Relaxed structures: Pm-3m FeRh(100) on I4/mmm XeF2(101)

4 cells of FeRh(100) on 2 of XeF2(101), with [011] along [010]; the film is strained by −2.6% and −3.5% in the plane and +3.4% along its normal. The learned potential PET-MAD placed the film on the substrate, for up to three pairs of terminations. DFT then relaxed up to 6 Å on each side of the interface, with the rest of the substrate held and the rest of the film rigid, and the same atoms of each slab alone.

The interface (24 F, 16 Fe, 16 Rh and 12 Xe atoms), relaxed in r2SCAN+rVV10:
68
Lattice="4.1127 0 0 0 8.1428 0 0 0 48" pbc="T T F"
F 2.031 3.409 7.188
F 4.088 7.48 7.188
Xe 2.036 1.685 8.245
Xe 4.092 5.757 8.245
F 4.098 4.013 9.286
F 2.041 8.084 9.286
F 4.107 1.534 10.802
F 2.05 5.605 10.802
Xe 2.052 3.882 11.874
Xe 4.108 7.954 11.874
F 2.056 2.16 12.938
F 0 6.231 12.938
F 0 3.657 14.445
F 2.056 7.728 14.445
Xe 0 1.911 15.466
Xe 2.056 5.983 15.466
F 0 0.166 16.488
F 2.056 4.237 16.488
F 2.056 1.663 17.994
F 0 5.734 17.994
Xe 0 3.989 19.016
Xe 2.056 8.06 19.016
F 0 2.243 20.037
F 2.056 6.314 20.037
F 2.056 3.74 21.544
F 0 7.811 21.544
Xe 0.004 6.068 22.538
Xe 2.042 2.01 22.594
F 0.003 4.293 23.478
F 2.033 0.298 23.637
F 3.212 6.091 25.695
F 0.864 2.841 25.946
Xe 2.051 4.45 25.899
Xe 1.07 8.107 27.273
F 2.889 2.486 28.152
F 3.964 5.301 28.428
Rh 0.894 4.304 30.018
Rh 2.968 6.321 30.035
Rh 0.903 0.203 30.055
Rh 2.955 2.253 30.069
Fe 2.956 0.214 31.45
Fe 0.904 2.256 31.453
Fe 2.95 4.28 31.457
Fe 0.911 6.321 31.452
Rh 0.899 0.217 33.044
Rh 2.96 2.249 33.048
Rh 0.905 4.282 33.044
Rh 2.955 6.324 33.042
Fe 2.957 0.215 34.562
Fe 0.902 2.25 34.562
Fe 2.959 4.288 34.562
Fe 0.901 6.321 34.561
Rh 0.902 0.215 36.123
Rh 2.958 2.251 36.123
Rh 0.902 4.287 36.123
Rh 2.958 6.322 36.123
Fe 2.958 0.215 37.665
Fe 0.902 2.251 37.665
Fe 2.958 4.287 37.665
Fe 0.902 6.322 37.665
Rh 0.902 0.215 39.207
Rh 2.958 2.251 39.207
Rh 0.902 4.287 39.207
Rh 2.958 6.322 39.207
Fe 2.958 0.215 40.749
Fe 0.902 2.251 40.749
Fe 2.958 4.287 40.749
Fe 0.902 6.322 40.749

The strained slab of Pm-3m FeRh(100) alone (16 Fe and 16 Rh atoms), relaxed in r2SCAN+rVV10:
32
Lattice="4.1127 0 0 0 8.1428 0 0 0 24" pbc="T T F"
Rh 0.903 0.234 6.711
Rh 2.959 2.269 6.711
Rh 0.903 4.305 6.711
Rh 2.959 6.341 6.711
Fe 2.959 0.234 8.08
Fe 0.902 2.269 8.08
Fe 2.959 4.305 8.08
Fe 0.902 6.341 8.08
Rh 0.903 0.234 9.69
Rh 2.959 2.27 9.69
Rh 0.903 4.305 9.69
Rh 2.959 6.341 9.69
Fe 2.959 0.234 11.209
Fe 0.903 2.269 11.209
Fe 2.959 4.305 11.209
Fe 0.903 6.341 11.209
Rh 0.903 0.234 12.771
Rh 2.959 2.269 12.771
Rh 0.903 4.305 12.771
Rh 2.959 6.341 12.771
Fe 2.959 0.234 14.313
Fe 0.903 2.269 14.313
Fe 2.959 4.305 14.313
Fe 0.903 6.341 14.313
Rh 0.903 0.234 15.855
Rh 2.959 2.269 15.855
Rh 0.903 4.305 15.855
Rh 2.959 6.341 15.855
Fe 2.959 0.234 17.398
Fe 0.903 2.269 17.398
Fe 2.959 4.305 17.398
Fe 0.903 6.341 17.398
